Relaxed crystal structures

Cs2ZnSb2Te5 (P21/m), relaxed in HSEsol:
{"group": "P2_1/m", "cell": {"a": 9.477, "b": 4.434, "c": 18.761, "beta": 110.22}, "sites": [["Cs", "2e", 0.4876, 0.25, 0.1474], ["Cs", "2e", 0.4299, 0.25, 0.379], ["Zn", "2e", 0.8594, 0.75, 0.2217], ["Sb", "2e", 0.9235, 0.25, 0.0733], ["Sb", "2e", 0.9359, 0.25, 0.3969], ["Te", "2e", 0.0276, 0.25, 0.256], ["Te", "2e", 0.7083, 0.75, 0.0722], ["Te", "2e", 0.7062, 0.75, 0.3188], ["Te", "2e", 0.1548, 0.75, 0.0877], ["Te", "2e", 0.1638, 0.75, 0.465]]}

ZnSb2Te4 (Fd-3m), relaxed in HSEsol:
{"group": "Fd-3m", "origin": 2, "cell": {"a": 12.168}, "sites": [["Zn", "8a", 0.125, 0.125, 0.125], ["Sb", "16d", 0.5, 0.5, 0.5], ["Te", "32e", 0.2509, 0.2509, 0.2509]]}

Rb2ZnSb2Te5 (P21/m), relaxed in HSEsol:
{"group": "P2_1/m", "cell": {"a": 9.06, "b": 4.414, "c": 18.741, "beta": 109.9}, "sites": [["Rb", "2e", 0.4876, 0.25, 0.1528], ["Rb", "2e", 0.4311, 0.25, 0.3823], ["Zn", "2e", 0.8563, 0.75, 0.2214], ["Sb", "2e", 0.9185, 0.25, 0.0733], ["Sb", "2e", 0.9352, 0.25, 0.3962], ["Te", "2e", 0.0331, 0.25, 0.2567], ["Te", "2e", 0.694, 0.75, 0.0729], ["Te", "2e", 0.6935, 0.75, 0.3181], ["Te", "2e", 0.1624, 0.75, 0.0869], ["Te", "2e", 0.1717, 0.75, 0.4647]]}

K2ZnSb2Te5 (P21/m), relaxed in HSEsol:
{"group": "P2_1/m", "cell": {"a": 8.643, "b": 4.381, "c": 18.801, "beta": 108.66}, "sites": [["K", "2e", 0.4856, 0.25, 0.164], ["K", "2e", 0.4318, 0.25, 0.3872], ["Zn", "2e", 0.8562, 0.75, 0.2232], ["Sb", "2e", 0.9149, 0.25, 0.0747], ["Sb", "2e", 0.9357, 0.25, 0.3963], ["Te", "2e", 0.0426, 0.25, 0.2579], ["Te", "2e", 0.6814, 0.75, 0.0785], ["Te", "2e", 0.6832, 0.75, 0.3204], ["Te", "2e", 0.171, 0.75, 0.0836], ["Te", "2e", 0.1802, 0.75, 0.4647]]}

ZnSb2Te4 (P-3m1), relaxed in HSEsol:
{"group": "P-3m1", "cell": {"a": 4.246, "c": 27.742}, "sites": [["Te", "2d", "1/3", "2/3", 0.9462], ["Sb", "2c", 0, 0, 0.1143], ["Te", "2d", "1/3", "2/3", 0.1845], ["Sb", "2d", "1/3", "2/3", 0.7449], ["Te", "2c", 0, 0, 0.315], ["Te", "2d", "1/3", "2/3", 0.4329], ["Zn", "2d", "1/3", "2/3", 0.5329]]}

Cs2Zn2Sb4Te9 (C2/m), relaxed in HSEsol:
{"group": "C2/m", "cell": {"a": 21.124, "b": 4.344, "c": 13.17, "beta": 88.94}, "sites": [["Cs", "4i", 0.3812, 0, 0.4764], ["Zn", "4i", 0.7404, 0, 0.224], ["Sb", "4i", 0.106, 0, 0.1603], ["Sb", "4i", 0.4301, 0, 0.135], ["Te", "2a", 0, 0, 0], ["Te", "4i", 0.1992, 0, 0.3243], ["Te", "4i", 0.6791, 0, 0.0526], ["Te", "4i", 0.5271, 0, 0.2793], ["Te", "4i", 0.8631, 0, 0.2457]]}

K2ZnSb2Te5 (Pnma), relaxed in HSEsol:
{"group": "Pnma", "cell": {"a": 16.557, "b": 4.355, "c": 18.761}, "sites": [["K", "4c", 0.4833, 0.25, 0.1377], ["K", "4c", 0.4574, 0.25, 0.39], ["Zn", "4c", 0.3246, 0.25, 0.8332], ["Sb", "4c", 0.2665, 0.75, 0.9899], ["Sb", "4c", 0.3106, 0.75, 0.6711], ["Te", "4c", 0.2656, 0.25, 0.3155], ["Te", "4c", 0.3897, 0.25, 0.9621], ["Te", "4c", 0.4293, 0.25, 0.7238], ["Te", "4c", 0.3094, 0.75, 0.1373], ["Te", "4c", 0.3603, 0.75, 0.515]]}

K2ZnSb2Te5 (P21/m), relaxed in HSEsol:
{"group": "P2_1/m", "cell": {"a": 8.694, "b": 4.373, "c": 19.614, "beta": 111.22}, "sites": [["K", "2e", 0.4471, 0.75, 0.6944], ["K", "2e", 0.4788, 0.25, 0.8997], ["Zn", "2e", 0.9518, 0.75, 0.5531], ["Sb", "2e", 0.9323, 0.25, 0.7043], ["Sb", "2e", 1.0027, 0.75, 0.9016], ["Te", "2e", 0.1433, 0.25, 0.5927], ["Te", "2e", 0.1758, 0.75, 0.7979], ["Te", "2e", 0.2094, 0.25, 0.9972], ["Te", "2e", 0.2336, 0.75, 0.1934], ["Te", "2e", 0.2738, 0.25, 0.389]]}

Rb2ZnSb2Te5 (Pnma), relaxed in HSEsol:
{"group": "Pnma", "cell": {"a": 17.158, "b": 4.37, "c": 18.86}, "sites": [["Rb", "4c", 0.4835, 0.25, 0.1355], ["Rb", "4c", 0.4579, 0.25, 0.3884], ["Zn", "4c", 0.3221, 0.25, 0.8341], ["Sb", "4c", 0.264, 0.75, 0.9909], ["Sb", "4c", 0.309, 0.75, 0.6725], ["Te", "4c", 0.2647, 0.25, 0.3161], ["Te", "4c", 0.3825, 0.25, 0.9632], ["Te", "4c", 0.4227, 0.25, 0.7252], ["Te", "4c", 0.3061, 0.75, 0.1375], ["Te", "4c", 0.3574, 0.75, 0.5172]]}

Cs2ZnSb2Te5 (Pnma), relaxed in HSEsol:
{"group": "Pnma", "cell": {"a": 17.838, "b": 4.385, "c": 19.019}, "sites": [["Cs", "4c", 0.4842, 0.25, 0.1343], ["Cs", "4c", 0.4582, 0.25, 0.3871], ["Zn", "4c", 0.319, 0.25, 0.8344], ["Sb", "4c", 0.262, 0.75, 0.9921], ["Sb", "4c", 0.3065, 0.75, 0.6736], ["Te", "4c", 0.2641, 0.25, 0.3163], ["Te", "4c", 0.3756, 0.25, 0.963], ["Te", "4c", 0.4148, 0.25, 0.7259], ["Te", "4c", 0.3039, 0.75, 0.137], ["Te", "4c", 0.3539, 0.75, 0.5198]]}

Rb2ZnSb2Te5 (C2/m), relaxed in HSEsol:
{"group": "C2/m", "cell": {"a": 16.954, "b": 4.392, "c": 19.108, "beta": 90.32}, "sites": [["Rb", "4i", 0.7353, 0, 0.1326], ["Rb", "4i", 0.2296, 0, 0.3943], ["Zn", "4i", 0.4551, 0, 0.1483], ["Sb", "2a", 0, 0, 0], ["Sb", "2d", 0, 0.5, 0.5], ["Sb", "4i", 0.9631, 0, 0.3083], ["Te", "4i", 0.0463, 0, 0.1556], ["Te", "4i", 0.3795, 0, 0.0278], ["Te", "4i", 0.3546, 0, 0.253], ["Te", "4i", 0.5737, 0, 0.3561], ["Te", "4i", 0.8898, 0, 0.4469]]}

Rb2ZnSb2Te5 (Pnnm), relaxed in HSEsol:
{"group": "Pnnm", "cell": {"a": 17.297, "b": 18.938, "c": 4.388}, "sites": [["Rb", "2c", 0, 0.5, 0], ["Rb", "2b", 0, 0, 0.5], ["Rb", "4g", 0.0435, 0.258, 0], ["Zn", "4g", 0.3096, 0.2284, 0], ["Sb", "4g", 0.2244, 0.568, 0], ["Sb", "4g", 0.2071, 0.8865, 0], ["Te", "4g", 0.2794, 0.7318, 0], ["Te", "4g", 0.3906, 0.1104, 0], ["Te", "4g", 0.4042, 0.3378, 0], ["Te", "4g", 0.1791, 0.4194, 0], ["Te", "4g", 0.1595, 0.0356, 0]]}
